Relaxed structures from a DFT study of S on N's site at the I2 stacking fault on (0001) in AlN (P63mc)

They can include metastable forms and reference structures, such as a clean host or a free molecule. Learned potentials proposed many of the starting structures, and made any amorphous part.

A guest at one site (Al120N119S, charge +1), relaxed in r2SCAN:
240
Lattice="9.3213 -5.3817 0 0 10.7633 0 -1.5536 -0.8969 24.9637" pbc="T T T"
S 0.001 0.001 1.8
N 6.215 0.001 1.847
N 3.108 5.382 1.847
N 4.67 -2.695 1.861
N 7.75 -2.642 1.857
N 3.159 -0.007 1.857
N 1.573 2.739 1.857
N 4.652 2.686 1.861
N 7.737 2.651 1.857
N 0.001 5.393 1.861
N 6.164 5.375 1.857
N 1.586 8.033 1.857
Al 6.218 -3.589 2.465
Al 4.705 -0.907 2.46
Al 7.756 -0.853 2.46
Al 3.105 1.793 2.465
Al 6.184 1.762 2.46
Al 1.567 4.528 2.46
Al 4.618 4.475 2.46
Al 3.139 7.144 2.46
Al 0.001 7.18 2.465
Al 1.795 -1.035 2.562
Al 0.001 2.073 2.562
Al 7.528 4.347 2.562
N 6.219 -3.589 4.361
N 1.58 -0.911 4.399
N 4.666 -0.898 4.357
N 7.767 -0.891 4.357
N 0.001 1.825 4.399
N 3.104 1.792 4.361
N 6.211 1.791 4.357
N 1.555 4.491 4.357
N 4.656 4.484 4.357
N 7.742 4.47 4.399
N 0.001 7.181 4.361
N 3.112 7.173 4.357
Al 4.662 -2.691 4.967
Al 7.751 -2.676 4.993
Al 0.001 0.001 4.959
Al 3.129 0.009 4.993
Al 6.215 0.001 4.972
Al 1.572 2.706 4.993
Al 4.66 2.691 4.967
Al 7.765 2.669 4.993
Al 0.001 5.384 4.967
Al 3.108 5.382 4.972
Al 6.194 5.39 4.993
Al 1.558 8.051 4.992
N 0 0.001 6.847
N 4.66 -2.69 6.857
N 7.763 -2.687 6.87
N 3.113 0.003 6.87
N 6.215 0.001 6.859
N 1.559 2.695 6.87
N 4.662 2.692 6.857
N 7.768 2.685 6.87
N 0 5.381 6.857
N 3.108 5.382 6.859
N 6.209 5.385 6.87
N 1.554 8.067 6.87
Al 6.21 -3.585 7.473
Al 1.554 -0.897 7.462
Al 4.664 -0.899 7.469
Al 7.768 -0.893 7.469
Al 0 1.795 7.462
Al 3.112 1.797 7.473
Al 6.211 1.793 7.469
Al 1.554 4.489 7.469
Al 4.658 4.483 7.469
Al 7.768 4.485 7.462
Al 0 7.171 7.473
Al 3.111 7.174 7.469
N 6.213 -3.587 9.357
N 1.553 -0.896 9.351
N 4.662 -0.898 9.355
N 7.769 -0.895 9.355
N 0 1.793 9.351
N 3.109 1.795 9.357
N 6.213 1.794 9.355
N 1.553 4.487 9.355
N 4.66 4.484 9.355
N 7.769 4.485 9.351
N 0 7.175 9.357
N 3.109 7.176 9.355
Al 4.661 -2.691 9.958
Al 7.769 -2.691 9.953
Al 0 0 9.953
Al 3.107 0 9.953
Al 6.215 0 9.957
Al 1.553 2.691 9.953
Al 4.661 2.691 9.958
Al 7.767 2.691 9.954
Al 0 5.382 9.958
Al 3.107 5.382 9.957
Al 6.215 5.381 9.954
Al 1.554 8.073 9.953
N 4.661 -2.691 11.858
N 7.769 -2.691 11.855
N 0 0 11.855
N 3.107 0 11.855
N 6.215 0 11.857
N 1.554 2.691 11.855
N 4.661 2.691 11.858
N 7.768 2.691 11.856
N 0 5.382 11.858
N 3.107 5.382 11.857
N 6.215 5.381 11.856
N 1.554 8.073 11.855
Al 7.768 -4.485 12.464
Al 3.107 -1.793 12.464
Al 6.215 -1.794 12.464
Al 1.554 0.897 12.463
Al 4.661 0.897 12.464
Al 7.768 0.898 12.465
Al 0 3.587 12.464
Al 3.107 3.588 12.464
Al 6.215 3.588 12.465
Al 1.553 6.28 12.464
Al 4.662 6.278 12.465
Al 0 8.97 12.464
N 7.768 -4.486 14.369
N 3.107 -1.793 14.367
N 6.215 -1.795 14.367
N 1.553 0.897 14.368
N 4.662 0.897 14.367
N 7.768 0.898 14.369
N 0 3.587 14.367
N 3.108 3.588 14.367
N 6.215 3.588 14.37
N 1.553 6.279 14.367
N 4.662 6.278 14.369
N 0 8.97 14.369
Al 6.216 -3.588 14.972
Al 1.553 -0.897 14.971
Al 4.661 -0.897 14.968
Al 7.768 -0.897 14.968
Al -0.001 1.794 14.971
Al 3.107 1.794 14.968
Al 6.214 1.795 14.972
Al 1.554 4.485 14.968
Al 4.661 4.484 14.972
Al 7.768 4.485 14.973
Al 0 7.177 14.972
Al 3.107 7.176 14.968
N 6.216 -3.588 16.868
N 1.553 -0.898 16.867
N 4.661 -0.897 16.861
N 7.768 -0.897 16.861
N -0.001 1.794 16.867
N 3.107 1.794 16.861
N 6.214 1.796 16.868
N 1.554 4.485 16.861
N 4.662 4.484 16.868
N 7.768 4.485 16.871
N 0.001 7.178 16.868
N 3.108 7.176 16.861
Al 3.109 -1.795 17.449
Al 6.215 -1.791 17.449
Al 1.555 0.898 17.448
Al 4.659 0.896 17.449
Al 7.768 0.895 17.448
Al 0 3.59 17.449
Al 3.105 3.587 17.449
Al 1.556 6.278 17.449
Al 4.66 6.28 17.448
Al 7.768 -4.485 17.457
Al 6.215 3.588 17.457
Al 0 8.97 17.457
N 3.111 -1.796 19.345
N 6.215 -1.79 19.345
N 1.557 0.899 19.343
N 4.658 0.895 19.345
N 7.768 0.894 19.343
N 0 3.592 19.345
N 3.104 3.586 19.345
N 1.557 6.277 19.345
N 4.658 6.281 19.343
N 7.768 -4.486 19.363
N 6.216 3.589 19.363
N -0.001 8.97 19.363
Al 6.206 -3.581 19.924
Al 1.564 -0.892 19.924
Al 4.661 -0.897 19.934
Al 7.768 -0.897 19.934
Al 0.01 1.801 19.924
Al 3.108 1.795 19.934
Al 6.214 1.783 19.924
Al 1.554 4.485 19.934
Al 4.651 4.49 19.924
Al 7.768 4.485 19.946
Al 0.002 7.165 19.924
Al 3.107 7.176 19.934
N 6.2 -3.576 21.82
N 1.571 -0.89 21.82
N 4.661 -0.896 21.834
N 7.768 -0.897 21.836
N 0.015 1.806 21.82
N 3.108 1.795 21.836
N 6.212 1.776 21.82
N 1.554 4.485 21.834
N 4.644 4.492 21.82
N 0.004 7.158 21.82
N 3.107 7.176 21.836
N 7.768 4.485 21.882
Al 7.768 -4.434 22.367
Al 3.115 -1.795 22.421
Al 6.213 -1.786 22.421
Al 1.556 0.899 22.421
Al 4.656 0.892 22.421
Al 7.768 0.895 22.421
Al 0.002 3.596 22.421
Al 3.1 3.586 22.421
Al 6.172 3.563 22.367
Al 1.559 6.274 22.421
Al 4.659 6.28 22.421
Al 0.044 8.945 22.367
N 7.768 -4.441 24.261
N 3.113 -1.798 24.324
N 6.217 -1.786 24.324
N 1.546 0.893 24.33
N 4.654 0.895 24.324
N 7.768 0.907 24.33
N -0.001 3.596 24.324
N 3.102 3.583 24.324
N 6.177 3.567 24.261
N 1.561 6.277 24.324
N 4.669 6.275 24.33
N 0.038 8.949 24.261
Al 7.768 4.485 24.505
Al 6.216 -3.576 24.909
Al 1.563 -0.902 24.909
Al 4.661 -0.896 24.909
Al 7.768 -0.89 24.918
Al 0 1.806 24.909
Al 3.103 1.792 24.918
Al 6.205 1.79 24.909
Al 1.554 4.485 24.909
Al 4.652 4.479 24.909
Al 0.011 7.172 24.909
Al 3.113 7.173 24.918

A guest at one site (Al120N119S, charge +1), relaxed in r2SCAN:
240
Lattice="9.3213 -5.3817 0 0 10.7633 0 -1.5536 -0.8969 24.9637" pbc="T T T"
Al 3.107 -0.278 0.071
Al 1.313 2.83 0.071
Al 4.901 2.83 0.071
N 4.661 -2.696 1.866
N 7.763 -2.689 1.866
N 0.004 0.002 1.87
N 3.107 -0.03 1.907
N 6.21 0.002 1.87
N 1.527 2.706 1.907
N 4.687 2.706 1.907
N 7.772 2.693 1.866
N -0.004 5.385 1.866
N 3.107 5.377 1.87
N 6.218 5.385 1.866
N 1.552 8.067 1.866
Al 6.214 -3.588 2.48
Al 1.536 -0.911 2.501
Al 4.678 -0.911 2.501
Al 7.767 -0.896 2.475
Al -0.021 1.786 2.501
Al 3.107 1.794 2.468
Al 6.235 1.786 2.501
Al 1.55 4.507 2.501
Al 4.664 4.507 2.501
Al 7.769 4.485 2.475
Al 0 7.176 2.48
Al 3.107 7.174 2.475
N 6.214 -3.588 4.367
N 1.548 -0.9 4.379
N 4.666 -0.9 4.379
N 7.768 -0.897 4.365
N -0.006 1.791 4.379
N 3.107 1.794 4.355
N 6.219 1.791 4.379
N 1.553 4.491 4.379
N 4.661 4.491 4.379
N 7.767 4.484 4.365
N 0 7.176 4.367
N 3.107 7.176 4.365
Al 4.66 -2.695 4.977
Al 7.764 -2.689 4.977
Al -0.004 -0.002 4.981
Al 3.107 0 4.97
Al 6.218 -0.002 4.981
Al 1.553 2.691 4.97
Al 4.661 2.691 4.97
Al 7.771 2.693 4.977
Al -0.004 5.383 4.977
Al 3.107 5.387 4.981
Al 6.217 5.384 4.977
Al 1.553 8.069 4.977
N 4.66 -2.692 6.863
N 7.766 -2.69 6.863
N -0.001 0 6.865
N 3.107 0.001 6.858
N 6.215 -0.001 6.865
N 1.554 2.69 6.858
N 4.66 2.69 6.858
N 7.769 2.692 6.863
N -0.002 5.382 6.863
N 3.107 5.383 6.865
N 6.216 5.382 6.863
N 1.554 8.071 6.863
Al 6.214 -3.588 7.464
Al 1.554 -0.897 7.461
Al 4.66 -0.897 7.461
Al 7.767 -0.897 7.465
Al 0 1.794 7.461
Al 3.107 1.794 7.461
Al 6.214 1.795 7.461
Al 1.553 4.484 7.461
Al 4.661 4.484 7.461
Al 7.768 4.485 7.465
Al 0 7.176 7.464
Al 3.107 7.176 7.465
N 6.214 -3.587 9.353
N 1.554 -0.897 9.351
N 4.659 -0.897 9.351
N 7.767 -0.897 9.353
N 0 1.794 9.351
N 3.107 1.794 9.351
N 6.214 1.795 9.35
N 1.553 4.484 9.351
N 4.661 4.484 9.35
N 7.768 4.485 9.354
N 0 7.175 9.353
N 3.107 7.175 9.353
Al 4.66 -2.69 9.948
Al 7.768 -2.691 9.948
Al 0.001 0 9.948
Al 3.107 0 9.948
Al 6.213 0.001 9.946
Al 1.553 2.69 9.948
Al 4.66 2.691 9.947
Al 7.768 2.691 9.948
Al 0 5.381 9.948
Al 3.107 5.381 9.946
Al 6.214 5.382 9.948
Al 1.553 8.073 9.948
N 4.659 -2.69 11.852
N 7.768 -2.691 11.852
N 0.001 0 11.854
N 3.106 0.001 11.854
N 6.213 0.001 11.851
N 1.553 2.69 11.854
N 4.66 2.691 11.851
N 7.769 2.691 11.852
N 0 5.38 11.852
N 3.107 5.38 11.851
N 6.215 5.383 11.852
N 1.553 8.073 11.852
Al 7.768 -4.484 12.457
Al 3.106 -1.794 12.457
Al 6.214 -1.793 12.453
Al 1.553 0.897 12.459
Al 4.66 0.898 12.456
Al 7.768 0.897 12.454
Al -0.001 3.587 12.457
Al 3.107 3.587 12.456
Al 6.214 3.588 12.453
Al 1.554 6.278 12.453
Al 4.66 6.279 12.454
Al 0.001 8.97 12.457
N 7.769 -4.483 14.366
N 3.105 -1.794 14.366
N 6.214 -1.793 14.359
N 1.553 0.897 14.37
N 4.659 0.898 14.365
N 7.768 0.897 14.359
N -0.001 3.586 14.366
N 3.108 3.586 14.365
N 6.214 3.588 14.359
N 1.553 6.278 14.359
N 4.66 6.279 14.359
N 0.001 8.97 14.366
Al 6.212 -3.586 14.959
Al 1.553 -0.896 14.968
Al 4.662 -0.898 14.958
Al 7.765 -0.896 14.959
Al 0 1.794 14.968
Al 3.106 1.794 14.968
Al 6.216 1.795 14.959
Al 1.553 4.486 14.958
Al 4.663 4.486 14.959
Al 7.766 4.484 14.958
Al 0 7.173 14.959
Al 3.107 7.173 14.959
N 6.211 -3.585 16.854
N 1.553 -0.896 16.873
N 4.664 -0.899 16.852
N 7.764 -0.895 16.855
N 0.001 1.793 16.873
N 3.106 1.793 16.873
N 6.217 1.796 16.854
N 1.553 4.488 16.852
N 4.664 4.487 16.854
N 7.764 4.483 16.852
N 0 7.172 16.854
N 3.107 7.172 16.855
Al 7.757 -4.489 17.433
Al 3.116 -1.8 17.433
Al 6.215 -1.794 17.444
Al 4.671 0.892 17.433
Al 7.768 0.897 17.443
Al -0.001 3.599 17.433
Al 3.108 3.599 17.433
Al 6.213 3.588 17.444
Al 1.553 6.279 17.444
Al 4.66 6.279 17.443
Al -0.009 8.963 17.433
Al 1.553 0.897 17.455
N 7.75 -4.491 19.329
N 3.121 -1.805 19.329
N 6.214 -1.794 19.345
N 4.678 0.89 19.329
N 7.768 0.897 19.343
N -0.003 3.606 19.329
N 3.11 3.606 19.329
N 6.214 3.588 19.345
N 1.553 6.279 19.345
N 4.66 6.279 19.343
N -0.015 8.958 19.329
N 1.553 0.897 19.391
Al 6.207 -3.586 19.93
Al 1.553 -0.947 19.876
Al 4.662 -0.898 19.93
Al 7.762 -0.892 19.93
Al -0.043 1.819 19.876
Al 3.15 1.819 19.876
Al 6.221 1.796 19.93
Al 1.553 4.487 19.93
Al 4.666 4.49 19.93
Al 7.766 4.484 19.93
Al -0.002 7.168 19.93
Al 3.109 7.168 19.93
N 6.208 -3.583 21.832
N 1.553 -0.94 21.77
N 4.652 -0.892 21.839
N 7.76 -0.895 21.832
N -0.038 1.816 21.77
N 3.144 1.816 21.77
N 6.22 1.799 21.832
N 1.553 4.476 21.839
N 4.668 4.487 21.832
N 7.776 4.489 21.839
N 0.001 7.168 21.832
N 3.105 7.168 21.832
Al 1.553 0.897 22.014
Al 7.759 -4.478 22.417
Al 3.106 -1.805 22.417
Al 6.209 -1.791 22.426
Al 4.669 0.903 22.417
Al 7.768 0.897 22.418
Al -0.01 3.593 22.417
Al 3.117 3.593 22.417
Al 6.219 3.591 22.426
Al 1.553 6.273 22.426
Al 4.66 6.279 22.418
Al 0.001 8.959 22.417
N 7.717 -4.477 24.329
N 3.126 -1.842 24.329
N 6.205 -1.789 24.333
S 1.553 0.897 24.272
N 4.711 0.905 24.329
N 7.768 0.897 24.319
N -0.032 3.628 24.329
N 3.139 3.628 24.329
N 6.223 3.593 24.333
N 1.553 6.268 24.333
N 4.66 6.279 24.319
N -0.019 8.922 24.329
Al 6.171 -3.577 24.932
Al -1.551 -0.895 24.937
Al 4.657 -0.895 24.937
Al 7.737 -0.865 24.932
Al 6.257 1.804 24.932
Al 1.553 4.481 24.937
Al 4.691 4.517 24.932
Al -0.013 7.133 24.932
Al 3.119 7.133 24.932
